Relaxed structures: I-43d Bi4Ge3O12(110) on Fd-3m Si(110)

1 cell of Bi4Ge3O12(110) on 4 of Si(110), with [1-11] along [1-1-1]; the film is strained by +3.8% and +3.8% in the plane and −1.6% along its normal. The learned potential PET-MAD placed the film on the substrate, for up to three pairs of terminations. DFT then relaxed up to 6 Å on each side of the interface, with the rest of the substrate held and the rest of the film rigid, and the same atoms of each slab alone.

The interface (20 Bi, 15 Ge, 8 H, 60 O and 96 Si atoms), relaxed in r2SCAN+rVV10:
199
Lattice="7.6806 5.431 0 -7.6806 5.431 0 0 0 56" pbc="T T F"
H 0.008 2.223 7.046
H -5.749 4.58 7.046
H -1.909 4.58 7.046
H 1.932 4.58 7.046
H 5.772 4.58 7.046
H -3.832 7.654 7.046
H 0.008 7.654 7.046
H 3.848 7.654 7.046
Si 0.008 1.355 8.262
Si -5.753 5.451 8.261
Si -1.913 5.451 8.261
Si 1.927 5.451 8.261
Si 5.768 5.451 8.261
Si -3.832 6.786 8.262
Si 0.008 6.786 8.262
Si 3.849 6.786 8.262
Si -3.834 2.723 10.162
Si 0.006 2.723 10.162
Si 3.846 2.723 10.162
Si -5.754 4.077 10.16
Si -1.914 4.077 10.16
Si 1.927 4.077 10.16
Si 5.767 4.077 10.16
Si 0.006 8.154 10.162
Si 0.004 1.359 12.074
Si -5.758 5.435 12.075
Si -1.918 5.435 12.075
Si 1.922 5.435 12.075
Si 5.763 5.435 12.075
Si -3.836 6.79 12.074
Si 0.004 6.79 12.074
Si 3.844 6.79 12.074
Si -3.84 2.716 13.989
Si 0 2.716 13.989
Si 3.84 2.715 13.989
Si -5.76 4.073 13.989
Si -1.92 4.073 13.989
Si 1.92 4.073 13.989
Si 5.76 4.073 13.989
Si 0 8.146 13.989
Si 0 1.358 15.909
Si -5.76 5.431 15.909
Si -1.92 5.431 15.909
Si 1.92 5.431 15.909
Si 5.76 5.431 15.909
Si -3.84 6.789 15.909
Si 0 6.789 15.909
Si 3.84 6.789 15.909
Si -3.84 2.715 17.829
Si 0 2.716 17.829
Si 3.84 2.716 17.829
Si -5.76 4.073 17.829
Si -1.92 4.073 17.829
Si 1.92 4.073 17.829
Si 5.76 4.073 17.829
Si 0 8.146 17.829
Si 0 1.358 19.749
Si -5.76 5.431 19.749
Si -1.92 5.431 19.749
Si 1.92 5.431 19.749
Si 5.76 5.431 19.749
Si -3.84 6.789 19.749
Si 0 6.789 19.749
Si 3.84 6.789 19.749
Si -3.84 2.715 21.669
Si 0 2.716 21.669
Si 3.84 2.715 21.669
Si -5.76 4.073 21.669
Si -1.92 4.073 21.669
Si 1.92 4.073 21.669
Si 5.76 4.073 21.669
Si 0 8.146 21.669
Si 0 1.358 23.59
Si -5.76 5.431 23.59
Si -1.92 5.431 23.59
Si 1.92 5.431 23.59
Si 5.76 5.431 23.59
Si -3.84 6.789 23.59
Si 0 6.789 23.59
Si 3.84 6.789 23.59
Si -3.85 2.722 25.497
Si 0.002 2.689 25.531
Si 3.796 2.714 25.538
Si -1.915 4.077 25.496
Si 1.882 4.08 25.524
Si 0.022 8.169 25.505
Si -1.924 9.456 25.454
Si -5.753 4.109 25.553
Si 5.803 5.371 27.336
Si -1.934 5.554 27.325
Si 3.837 6.663 27.311
Si 0.001 1.356 27.488
Si 1.825 5.443 27.453
Si -3.891 6.85 27.517
Si -0.01 6.905 27.48
Si -5.744 5.377 27.573
Si -1.995 4.115 29.111
Si 3.996 7.921 29.224
Si 5.768 4.133 29.319
Si -0.139 2.706 29.439
Si 3.785 2.829 29.446
Si 1.793 4.129 29.418
Si 0.015 8.156 29.548
Si 2.088 9.336 29.526
O -2.363 5.205 30.327
O -0.116 7.122 30.83
O -5.219 4.782 30.912
O 1.794 5.013 30.881
Bi 5.628 6.347 30.879
Ge -3.568 4.932 31.56
Ge 0.671 5.977 31.898
Bi 3.06 2.883 32.183
O 4.576 4.524 32.333
O -3.15 3.494 32.43
O -3.603 6.331 32.625
O -0.518 4.937 32.654
Bi -1.184 3 33.224
O 1.501 6.765 33.224
O -0.475 9.085 33.158
O 1.434 2.087 33.748
Ge 5.634 4.187 33.691
Bi 1.359 8.747 34.129
Bi -2.321 6.353 34.503
O -3.057 8.394 34.479
O -2.208 3.941 34.919
O 5.632 5.491 34.86
Ge 1.913 1.501 35.303
Bi 2.945 5.313 35.628
O -6.802 5.525 35.639
O -4.176 6.123 35.556
O 3.363 7.453 35.758
O 0.107 8.171 35.772
Ge -2.847 2.899 36.184
O 1.877 2.905 36.404
O -1.405 1.974 36.568
Bi 6.762 5.279 36.735
O -1.558 6.221 36.786
O 1.196 5.671 36.913
Ge 0.018 6.977 37.057
O 4.148 5.01 37.348
O -3.243 3.877 37.58
Bi 0.468 3.32 37.991
Bi -3.372 6.027 37.997
O 0.588 1.167 38.397
O 0.309 7.719 38.62
Ge 3.864 4.266 38.913
O -2.641 8.391 39.061
O 2.289 3.509 39.19
Bi 2.917 7.999 39.245
O -5.254 4.696 39.411
O -1.971 5.614 39.589
Ge -6.69 5.635 39.813
O 3.97 5.622 40.028
O -0.443 10.119 40.214
O -0.29 3.533 40.436
Bi -0.93 7.993 40.374
O -3.046 2.949 40.562
Ge -1.874 4.262 40.709
O 1.693 7.733 41.002
O 1.413 1.172 41.221
Bi 1.533 3.328 41.637
Bi 5.366 6.044 41.626
O 5.264 3.884 42.038
O -2.154 5.01 42.271
Ge 1.971 6.986 42.564
O 0.801 5.671 42.71
O 3.552 6.249 42.836
Bi -4.774 5.282 42.882
O -4.275 7.407 43.047
O 0.13 2.904 43.228
Ge -2.838 8.347 43.448
O 1.981 8.395 43.63
O -1.398 7.436 43.863
Bi -0.966 5.314 44.021
O 5.984 6.373 44
O -6.564 5.67 44.065
Ge -0.048 1.531 44.314
O -3.447 5.03 44.627
O 4.356 3.825 44.907
Bi 4.096 6.221 45.151
Bi 0.649 8.843 45.326
O 1.133 6.745 45.538
O 0.175 2.023 46.003
Ge -3.75 4.438 46.27
O -2.898 2.84 46.41
Bi 3.231 2.708 46.477
O -5.429 4.056 46.507
O 2.35 4.634 46.522
O 5.629 5.623 46.611
O -0.672 5.038 46.88
Ge 1.019 5.67 46.926
O -3.302 5.817 47.274
O -0.908 8.326 47.307
Bi -1.211 1.947 47.606
Ge 5.847 4.311 47.868
O 4.319 3.464 48.108
Bi -1.351 6.451 48.378
O 0.848 6.364 48.504
O 6.574 5.453 48.925

The strained slab of I-43d Bi4Ge3O12(110) alone (20 Bi, 15 Ge and 60 O atoms), relaxed in r2SCAN+rVV10:
95
Lattice="7.6806 5.431 0 -7.6806 5.431 0 0 0 32" pbc="T T F"
O -4.548 5.611 6.882
O 1.084 6.359 7.242
Bi 3.281 6.61 7.488
O -2.43 3.497 7.775
Ge -3.911 4.436 7.969
Bi -4.505 7.499 8.235
O 2.744 8.496 8.466
O 5.215 5.932 8.557
Ge 0.855 5.821 8.87
O 2.583 5.365 9.111
O -3.71 5.724 9.242
O -0.403 4.693 9.295
O -0.29 9.743 9.32
Bi -1.286 2.779 9.386
O -2.809 8.386 9.413
Ge 5.69 4.566 9.561
O 1.796 2.15 9.848
O 0.502 6.976 10.144
Bi 1.248 8.961 10.495
Bi -2.142 6.292 10.696
O -2.424 3.885 10.933
O 5.381 5.135 11.216
Ge 2.004 1.635 11.528
Bi 2.933 5.376 11.819
O -6.859 5.783 11.765
O -4.039 6.466 11.853
O 3.336 7.502 11.991
O -0.039 8.505 12.223
Ge -2.904 2.973 12.404
O 1.842 3.011 12.623
O -1.44 2.08 12.788
Bi 6.727 5.385 12.955
O -1.593 6.327 13.005
O 1.161 5.777 13.133
Ge -0.017 7.083 13.276
O 4.112 5.116 13.568
O -3.278 3.983 13.8
Bi 0.433 3.426 14.211
Bi -3.407 6.133 14.216
O 0.553 1.273 14.616
O 0.274 7.825 14.84
Ge 3.828 4.371 15.133
O -2.676 8.496 15.281
O 2.254 3.615 15.409
Bi 2.882 8.105 15.465
O -5.289 4.802 15.631
O -2.006 5.72 15.808
Ge -6.725 5.74 16.032
O 3.935 5.728 16.247
O -0.479 10.225 16.433
Bi -0.965 8.099 16.593
O -0.325 3.639 16.656
O -3.081 3.054 16.782
Ge -1.909 4.368 16.928
O 1.658 7.839 17.222
O 1.378 1.278 17.44
Bi 5.331 6.15 17.845
Bi 1.498 3.434 17.856
O 5.229 3.99 18.258
O -2.189 5.116 18.491
Ge 1.936 7.092 18.784
O 0.766 5.777 18.93
Bi -4.809 5.388 19.101
O 3.517 6.355 19.056
O -4.31 7.513 19.267
O 0.095 3.009 19.447
Ge -2.873 8.453 19.668
O 1.946 8.501 19.849
O -1.434 7.542 20.082
Bi -1.001 5.42 20.24
O 5.948 6.479 20.22
O -6.599 5.776 20.284
Ge -0.083 1.637 20.533
O -3.482 5.136 20.847
O 4.321 3.931 21.127
Bi 4.061 6.327 21.371
Bi 0.614 8.949 21.546
O 1.098 6.851 21.757
O 0.14 2.129 22.222
Ge -3.785 4.543 22.489
O -2.933 2.945 22.63
Bi 3.195 2.814 22.696
O -5.464 4.162 22.726
O 2.315 4.739 22.741
O 5.594 5.729 22.83
O -0.707 5.144 23.1
Ge 0.984 5.776 23.145
O -3.337 5.923 23.494
O -0.943 8.432 23.526
Bi -1.246 2.053 23.826
Ge 5.812 4.417 24.087
O 4.284 3.57 24.327
Bi -1.386 6.557 24.597
O 0.813 6.469 24.724
O 6.539 5.559 25.144

The interface (20 Bi, 15 Ge, 8 H, 60 O and 96 Si atoms), relaxed in r2SCAN+rVV10:
199
Lattice="7.6806 5.431 0 -7.6806 5.431 0 0 0 56" pbc="T T F"
H 0.008 2.223 7.451
H -5.749 4.58 7.45
H -1.909 4.58 7.45
H 1.932 4.58 7.45
H 5.772 4.58 7.45
H -3.832 7.654 7.451
H 0.008 7.654 7.451
H 3.848 7.654 7.451
Si 0.008 1.355 8.667
Si -5.753 5.451 8.666
Si -1.913 5.451 8.666
Si 1.927 5.451 8.666
Si 5.768 5.451 8.666
Si -3.832 6.786 8.667
Si 0.008 6.786 8.667
Si 3.849 6.786 8.667
Si -3.834 2.723 10.567
Si 0.006 2.723 10.567
Si 3.846 2.723 10.567
Si -5.754 4.077 10.565
Si -1.914 4.077 10.565
Si 1.927 4.077 10.565
Si 5.767 4.077 10.565
Si 0.006 8.154 10.567
Si 0.004 1.359 12.479
Si -5.758 5.435 12.48
Si -1.918 5.435 12.48
Si 1.922 5.435 12.48
Si 5.763 5.435 12.48
Si -3.836 6.79 12.479
Si 0.004 6.79 12.479
Si 3.844 6.79 12.479
Si -3.84 2.716 14.394
Si 0 2.716 14.394
Si 3.84 2.715 14.394
Si -5.76 4.073 14.394
Si -1.92 4.073 14.394
Si 1.92 4.073 14.394
Si 5.76 4.073 14.394
Si 0 8.146 14.394
Si 0 1.358 16.314
Si -5.76 5.431 16.314
Si -1.92 5.431 16.314
Si 1.92 5.431 16.314
Si 5.76 5.431 16.314
Si -3.84 6.789 16.314
Si 0 6.789 16.314
Si 3.84 6.789 16.314
Si -3.84 2.715 18.234
Si 0 2.716 18.234
Si 3.84 2.716 18.234
Si -5.76 4.073 18.234
Si -1.92 4.073 18.234
Si 1.92 4.073 18.234
Si 5.76 4.073 18.234
Si 0 8.146 18.234
Si 0 1.358 20.154
Si -5.76 5.431 20.154
Si -1.92 5.431 20.154
Si 1.92 5.431 20.154
Si 5.76 5.431 20.154
Si -3.84 6.789 20.154
Si 0 6.789 20.154
Si 3.84 6.789 20.154
Si -3.84 2.715 22.074
Si 0 2.716 22.074
Si 3.84 2.715 22.074
Si -5.76 4.073 22.074
Si -1.92 4.073 22.074
Si 1.92 4.073 22.074
Si 5.76 4.073 22.074
Si 0 8.146 22.074
Si 0 1.358 23.994
Si -5.76 5.431 23.994
Si -1.92 5.431 23.994
Si 1.92 5.431 23.994
Si 5.76 5.431 23.994
Si -3.84 6.789 23.994
Si 0 6.789 23.994
Si 3.84 6.789 23.994
Si -3.849 2.753 25.867
Si 0.017 2.751 25.869
Si 1.939 4.077 25.918
Si -1.937 9.46 25.854
Si 1.909 9.509 25.936
Si -1.915 4.096 25.951
Si -3.853 8.092 25.989
Si 0.001 8.128 25.963
Si 5.742 5.518 27.626
Si 0.03 1.324 27.707
Si 1.921 5.429 27.84
Si 3.786 6.837 27.752
Si -5.776 5.337 27.939
Si -1.9 5.41 27.937
Si 0.007 6.802 27.947
Si -3.851 6.728 27.985
Si 5.825 4.2 29.483
Si 0.061 2.695 29.583
Si 3.791 8.064 29.746
Si 3.983 2.823 29.801
Si -2.002 3.941 29.798
Si 1.992 4.093 29.772
Si -0.104 8.15 29.924
Si 1.798 9.553 30.036
O -6.068 5.288 31.241
Bi 4.588 5.832 31.237
O -2.151 4.698 31.265
O -0.537 7.239 31.278
O -3.373 7.739 31.361
Ge 0.443 1.266 31.477
Bi 0.49 4.568 32.123
O -1.078 0.823 32.276
Ge -1.915 7.638 32.397
O 1.215 2.407 32.691
O 3.174 7.791 32.661
Bi -3.23 4.49 33.108
O -1.309 8.893 33.425
O -2.417 6.448 33.554
O 1.652 5.306 33.697
O 4.375 5.494 33.777
Ge 2.953 6.518 33.794
O -1.311 3.88 33.898
Bi 6.327 5.31 34.528
Bi 2.462 2.44 34.63
O -5.337 5.794 34.995
O 2.53 7.18 35.351
Ge -0.967 3.416 35.555
O 0.664 2.731 35.73
O -2.073 2.075 35.798
Bi 0.06 7.213 35.88
O 0.482 9.316 36.072
O 4.98 4.719 36.189
Ge -5.726 4.791 36.407
O -1.017 4.779 36.665
O -4.299 3.848 36.83
O 3.229 2.664 37.047
Bi 3.868 7.153 36.997
O -1.699 7.545 37.175
Ge 4.805 3.42 37.318
O 1.253 6.883 37.61
O -6.138 5.751 37.842
Bi 1.414 2.47 38.258
Bi -2.426 5.193 38.253
O -2.306 3.041 38.658
O 5.095 4.162 38.882
Ge 0.969 6.139 39.175
O 2.145 4.833 39.323
O -0.605 5.383 39.452
Bi 0.023 9.873 39.507
O -0.468 1.138 39.673
O 2.815 2.057 39.85
Ge -1.903 2.077 40.074
O 1.076 7.495 40.289
O 4.343 6.562 40.475
Bi 3.856 4.436 40.635
O -3.184 5.407 40.698
O -5.94 4.822 40.824
Ge -4.768 6.136 40.97
O -1.201 9.607 41.264
O -1.481 3.046 41.483
Bi -1.361 5.202 41.898
Bi 2.471 7.918 41.887
O 2.369 5.758 42.3
O -5.048 6.883 42.533
Ge -0.923 8.86 42.826
O -2.093 7.545 42.972
Bi 0.012 1.725 43.143
O 0.658 8.123 43.098
O 0.511 3.849 43.309
O -2.764 4.777 43.489
Ge 1.948 4.79 43.71
O 3.406 3.81 43.883
O 6.764 4.805 43.905
O -1.781 2.114 44.333
Bi -3.772 7.131 44.283
O 3.1 8.183 44.288
Ge -2.98 3.393 44.541
O 1.093 1.59 45.018
Bi 4.992 5.234 45.053
O 1.881 5.655 45.286
Bi 1.206 8.41 45.653
O -2.438 8.588 45.679
O -2.756 3.937 46.184
Ge 0.687 0.828 46.536
O 6.698 5.486 46.582
O -0.346 6.975 46.682
O -5.923 4.911 46.775
Bi -0.248 3.991 47.079
Ge 2.359 5.856 47.063
Ge -1.853 7.701 47.11
O 2.448 7.579 47.184
O 4.052 5.33 47.255
O -3.2 6.608 47.341
O 0.394 1.991 47.796
Bi -3.548 4.651 47.999
O 1.421 4.874 48.094
Bi 5.765 5.398 48.478
O -1.711 8.803 48.497
O -1.592 4.217 48.625

The strained slab of I-43d Bi4Ge3O12(110) alone (20 Bi, 15 Ge and 60 O atoms), relaxed in r2SCAN+rVV10:
95
Lattice="7.6806 5.431 0 -7.6806 5.431 0 0 0 30.24" pbc="T T F"
O -2.133 4.505 6.59
Bi 5.314 5.383 6.729
O -2.564 8.737 6.874
O 3.292 6.4 7.044
O -5.261 4.924 7.117
Bi -0.147 4.735 7.231
O -0.443 6.757 7.738
O 7.322 5.272 7.927
O 1.32 2.093 8.041
Ge -6.369 5.784 8.095
Ge -1.924 7.636 8.084
Bi -3.447 4.439 8.18
O -3.203 6.536 8.599
Ge 3.074 6.062 8.743
O 4.797 5.446 8.788
O -1.054 4.058 9.031
O 1.876 4.791 8.978
Bi 2.535 2.812 9.649
O -1.502 8.522 9.563
O -5.746 5.596 9.891
Bi 6.5 5.204 10.128
O 2.817 7.176 10.06
Ge -0.865 3.4 10.634
O -2.033 2.111 10.873
O 0.733 2.708 10.887
Bi -0.074 7.1 10.899
O 4.721 4.81 11.322
O 0.428 9.18 11.332
Ge -5.802 4.722 11.473
O -1.062 4.767 11.707
O -4.344 3.837 11.872
Bi 3.823 7.141 12.039
O 3.184 2.652 12.089
O -1.743 7.533 12.217
Ge 4.76 3.409 12.36
O 1.209 6.872 12.652
O -6.182 5.74 12.884
Bi 1.369 2.458 13.3
Bi -2.471 5.182 13.295
O -2.35 3.03 13.7
O 5.051 4.151 13.924
Ge 0.925 6.128 14.217
O 2.101 4.822 14.365
O -0.65 5.372 14.493
Bi -0.022 9.862 14.549
O -0.513 1.127 14.715
O 2.771 2.045 14.892
Ge -1.948 2.066 15.116
O 1.031 7.484 15.331
O 4.298 6.551 15.517
Bi 3.811 4.425 15.677
O -3.229 5.395 15.74
O -5.985 4.811 15.866
Ge -4.813 6.125 16.012
O -1.246 9.595 16.306
O -1.526 3.034 16.524
Bi -1.406 5.191 16.94
Bi 2.427 7.906 16.929
O 2.325 5.746 17.342
O -5.093 6.872 17.575
Ge -0.968 8.849 17.868
O -2.138 7.533 18.014
O 0.613 8.111 18.14
Bi -0.033 1.713 18.185
O 0.467 3.838 18.351
O -2.808 4.766 18.531
Ge 1.904 4.778 18.752
O 3.362 3.799 18.925
O 6.719 4.793 18.947
Bi -3.817 7.119 19.325
O 3.055 8.171 19.33
O -1.826 2.103 19.375
Ge -3.025 3.382 19.583
O 1.048 1.579 20.06
Bi 4.947 5.222 20.095
O 1.836 5.644 20.328
Bi 1.161 8.398 20.695
O -2.483 8.577 20.721
O -2.8 3.925 21.226
Ge 0.642 0.817 21.578
O 6.653 5.475 21.624
O -0.39 6.964 21.724
O -5.967 4.9 21.817
Bi -0.293 3.979 22.121
Ge 2.314 5.844 22.105
O 2.403 7.567 22.226
Ge -1.898 7.69 22.152
O 4.008 5.319 22.297
O -3.245 6.596 22.383
O 0.349 1.979 22.838
Bi -3.592 4.64 23.041
O 1.376 4.862 23.136
Bi 5.72 5.387 23.52
O -1.756 8.791 23.539
O -1.637 4.205 23.667
